Relaxed surfaces of La4Nb2TiHfO6N6 (P1)

Miller indices refer to the conventional cell with roughly a = 5.7 Å, b = 5.8 Å, c = 8.1 Å, alpha = 90.2°, beta = 90.1°, gamma = 90.4°. A slab's termination, or an adsorbate's site, needn't be the most stable one. Unless it was free, the lattice is the bulk crystal's, which may come from another functional.

A (100) slab (4 Hf, 16 La, 24 N, 8 Nb, 24 O and 4 Ti atoms), relaxed in r2SCAN with the first 32 atoms held:
80
Lattice="8.0293 0 0 -0.0254 11.5072 0 0 0 27.145" pbc="T T F"
O 0.049 2.721 11.656
O 0.037 8.475 11.656
Ti 2.06 2.684 11.976
Hf 6.032 2.769 12.034
Ti 2.047 8.438 11.976
Hf 6.019 8.523 12.034
La 4.003 5.456 12.088
La 3.99 11.21 12.088
La 0.082 0.032 12.158
La 0.069 5.786 12.158
O 3.973 2.884 12.529
O 3.96 8.638 12.529
O 6.297 4.531 13.175
O 6.285 10.285 13.175
O 1.687 4.402 13.324
O 1.675 10.155 13.324
O 1.68 1.576 13.573
O 1.668 7.33 13.573
O 6.378 1.631 13.731
O 6.365 7.385 13.731
N 3.999 0.017 14.465
N 3.987 5.77 14.465
La 4.028 2.512 14.955
La 0.092 2.794 14.953
La 4.015 8.266 14.955
La 0.079 8.547 14.953
Nb 2.104 5.505 15.056
Nb 6.064 5.561 15.109
Nb 2.091 11.259 15.056
Nb 6.051 11.315 15.109
N 0.012 5.596 15.266
N -0.001 11.35 15.266
O 6.069 7.494 8.206
O 6.103 1.779 8.253
O 1.919 7.522 8.27
N 3.909 11.242 8.609
N 3.99 5.423 8.746
La 4.041 8.566 8.908
N 0.058 11.222 9.031
La 4.122 2.869 9.132
N -0.007 5.467 9.169
La 7.987 8.576 9.184
Nb 5.992 0.023 9.263
La 7.911 2.982 9.318
Nb 2.106 5.803 9.307
Nb 5.994 5.816 9.284
Nb 2.077 11.328 9.396
N 5.857 3.905 10.24
N 5.808 9.718 10.206
N 2.193 4.004 10.438
N 2.25 9.764 10.466
N 2.278 1.188 10.722
N 5.804 0.997 10.867
N 5.826 6.741 10.895
N 2.288 6.886 10.885
N 5.796 3.845 15.98
N 5.852 9.556 15.96
N 2.3 3.945 16.101
N 2.275 9.595 16.078
N 2.291 1.096 16.44
N 5.749 0.98 16.633
N 5.783 6.726 16.613
N 2.218 6.841 16.587
O 0.027 2.662 17.464
Ti 2.131 8.618 17.648
Hf 6.019 2.918 17.707
La 0.068 5.718 17.735
O 0.019 8.268 17.677
Hf 5.971 8.712 17.757
La 0.172 0.048 17.898
Ti 2.049 2.816 17.943
La 3.966 5.539 17.901
O 4.022 2.726 18.134
La 3.814 0.105 18.187
O 3.978 8.256 18.191
O 1.901 4.511 18.725
O 6.149 4.649 18.708
O 1.911 10.133 18.686
O 6.073 10.432 18.726
O 1.846 1.389 19.047

A (100) slab (2 Hf, 8 La, 12 N, 4 Nb, 12 O and 2 Ti atoms), relaxed in r2SCAN with the first 16 atoms held:
40
Lattice="5.7536 0 0 0.0177 8.0293 0 0 0 26.8967" pbc="T T F"
O 3.033 0.055 11.656
Ti 3.074 2.066 11.976
Hf 2.998 6.038 12.034
La 0.306 4.015 12.088
La 5.722 0.082 12.158
O 2.878 3.979 12.529
O 1.236 6.307 13.175
O 1.356 1.697 13.324
O 4.181 1.684 13.573
O 4.137 6.382 13.731
N 5.746 3.999 14.465
La 2.96 0.098 14.953
La 3.25 4.033 14.955
Nb 0.253 2.116 15.056
Nb 0.206 6.076 15.109
N 0.157 0.024 15.266
O 3.996 1.899 8.325
O 4.041 6.073 8.327
N 0.309 3.965 8.808
La 2.852 4.024 8.973
La 2.851 8.026 9.25
N 0.298 0.005 9.293
Nb 5.658 2.115 9.331
Nb 5.715 6.033 9.374
N 1.854 5.788 10.309
N 1.831 2.232 10.518
N 4.709 2.281 10.977
N 4.833 5.872 11.027
N 1.898 5.812 16.086
N 1.882 2.308 16.159
N 4.708 2.217 16.64
N 4.772 5.824 16.67
La 0.026 0.073 17.735
Ti 2.849 2.116 17.718
O 3.211 0.067 17.751
Hf 2.869 6.002 17.799
La 0.106 4.013 17.96
O 3.253 3.984 18.277
O 1.282 1.947 18.725
O 1.125 6.119 18.78

A (110) slab (3 Hf, 12 La, 18 N, 6 Nb, 18 O and 3 Ti atoms), relaxed in r2SCAN with the first 23 atoms held:
60
Lattice="8.0293 0 0 0.0081 8.0998 0 0 0 27.9223" pbc="T T F"
N 2.315 1.756 11.773
La 4.016 3.857 11.906
La 4.028 7.871 11.93
O 6.31 3.977 13.328
N 3.999 5.766 13.357
O 0.062 1.625 13.545
O 1.7 3.992 13.526
Ti 2.072 1.826 13.797
Hf 6.045 1.927 13.777
O 3.985 2.36 14.044
Nb 2.117 5.999 13.961
Nb 6.076 6.077 13.959
N 0.024 6.212 14.044
N 2.304 8.063 13.966
N 5.71 7.988 14.133
O 1.693 2.18 15.707
La 0.094 0.088 15.808
O 6.391 2.331 15.78
La 0.105 4.017 15.815
N 5.749 5.607 15.799
N 2.336 5.805 15.859
La 4.041 3.821 16.016
La 4.037 7.906 15.992
La 3.946 7.599 7.827
O 6.006 6.92 8.093
O 1.973 6.677 8.219
N 3.989 1.322 9.322
Hf 6.108 5.829 9.715
Ti 1.996 5.79 9.776
N 0.067 1.616 9.853
Nb 2.083 2.024 9.917
Nb 6.025 1.959 9.858
O 4.018 6.204 9.882
N 5.867 3.804 10.007
N 2.229 3.893 10.016
O 0.081 5.66 10.028
O 1.942 6.554 11.528
O 6.173 6.598 11.58
N 5.796 1.596 11.664
La 0.084 3.919 11.771
La 0.086 7.972 11.87
O 6.384 8.001 17.395
O 0.084 5.741 17.545
O 1.746 8.012 17.506
N 4.054 1.635 17.585
Hf 6.01 5.979 17.947
N 2.187 4.033 17.983
Ti 2.111 5.923 17.951
Nb 2.096 2.023 18.105
Nb 6.033 2.028 18.109
N 0.063 2.097 18.061
O 4.013 6.524 18.12
N 5.972 3.947 18.176
La 0.074 0.03 19.608
La 0.072 4.234 19.572
O 1.612 6.202 19.739
La 4.039 0.106 19.907
N 5.982 1.336 19.885
N 2.147 1.474 19.908
O 6.638 6.228 19.854

A (010) slab (4 Hf, 16 La, 24 N, 8 Nb, 24 O and 4 Ti atoms), relaxed in r2SCAN with the first 32 atoms held:
80
Lattice="8.0293 0 0 0.0417 11.5055 0 0 0 27.1468" pbc="T T F"
O 4.073 5.262 11.926
O 4.094 11.015 11.926
Hf 1.993 0.003 12.045
La 7.953 2.837 11.995
Hf 2.014 5.756 12.045
La 7.974 8.59 11.995
Ti 5.965 0.061 12.131
O 7.975 0.381 12.097
Ti 5.986 5.813 12.131
O 7.996 6.134 12.097
La 4.018 2.833 12.276
La 4.039 8.585 12.276
O 1.667 4.049 13.168
O 6.365 4.207 13.224
O 1.688 9.802 13.168
O 6.386 9.96 13.224
N 5.741 1.251 13.573
N 5.762 7.004 13.573
N 2.336 1.186 13.744
N 2.356 6.938 13.744
N 4.046 3.301 14.776
La 7.964 5.608 14.781
N 4.067 9.054 14.776
La 7.985 11.361 14.781
N 8.021 2.499 14.943
N 8.042 8.251 14.943
Nb 1.969 2.655 14.979
Nb 5.929 2.707 15.036
Nb 1.99 8.407 14.979
Nb 5.95 8.46 15.036
La 4.03 5.675 15.111
La 4.051 11.428 15.111
N 2.087 0.897 8.229
N 2.109 6.709 8.202
N 5.966 6.662 8.219
N 4.103 3.157 8.814
N 7.92 2.75 8.869
La 0.074 5.684 8.855
N 4.055 9.01 8.949
Nb 2.052 2.503 9.093
N 8.047 8.654 9.125
Nb 5.983 8.241 9.175
Nb 2.085 8.297 9.163
La 0.085 11.284 9.203
La 3.989 5.643 9.262
Nb 5.994 2.89 9.394
La 4.003 11.301 9.409
O 1.734 4.595 10.286
O 1.873 10.398 10.311
O 6.278 4.474 10.442
O 6.262 10.432 10.379
N 5.799 1.588 10.722
N 2.223 1.75 10.871
N 5.781 7.363 10.893
N 2.267 7.51 10.903
O 1.767 4.648 15.995
O 6.368 10.194 16.031
O 1.767 10.359 15.995
O 6.269 4.569 16.109
N 5.719 1.532 16.479
N 5.74 7.358 16.639
N 2.278 1.722 16.709
N 2.283 7.464 16.674
Ti 6.089 5.573 17.634
O 4.028 11.051 17.597
O 4.039 5.406 17.743
Hf 1.93 5.532 17.713
La 7.929 8.672 17.652
Hf 1.973 11.32 17.679
O 7.974 0.204 17.772
O 7.96 6.162 17.834
Ti 5.943 0.001 18.012
La 7.835 2.604 17.955
La 4.062 8.712 17.99
La 4.145 2.814 18.179
O 1.9 9.622 18.725
O 6.104 9.641 18.722
O 1.778 3.857 18.752
O 6.206 4.194 18.762
N 5.762 1.367 19.101

A (001) slab (2 Hf, 8 La, 12 N, 4 Nb, 12 O and 2 Ti atoms), relaxed in r2SCAN with the first 18 atoms held:
40
Lattice="5.7528 0 0 0.0514 5.7534 0 0 0 30.038" pbc="T T F"
N 3.181 0.095 11.884
O 5.35 3.003 11.929
La 2.893 2.901 11.96
La 0.122 5.687 11.953
O 1.256 1.311 13.564
O 1.529 4.134 13.55
Ti 5.677 3.041 13.938
Nb 2.979 0.193 13.977
N 4.191 1.667 14.189
N 4.487 4.484 14.163
O 0.483 2.84 15.849
La 0.018 0.272 15.887
La 2.912 3.191 15.895
N 2.444 5.691 15.863
N 4.021 1.773 17.603
N 4.565 4.662 17.568
Nb 3.046 0.145 17.937
Hf 5.749 2.964 17.91
O 0.464 2.757 7.83
N 2.422 5.586 7.866
La 0.162 0.321 7.996
La 2.771 3.277 8.001
N 3.94 1.84 9.577
N 4.633 4.728 9.554
Nb 3.04 0.167 9.881
Hf 5.688 2.98 9.874
O 1.061 1.139 10.101
O 1.736 4.004 10.137
O 1.107 1.147 18.127
O 1.738 4.044 18.222
N 3.171 0.114 19.933
O 5.435 2.868 19.945
La 0.131 0.11 20.172
La 2.869 2.987 20.177
O 1.384 4.309 21.59
O 1.492 1.483 21.66
Nb 3.087 0.162 21.842
Ti 5.632 3.028 21.829
N 4.427 1.424 22.048
N 4.295 4.257 21.983
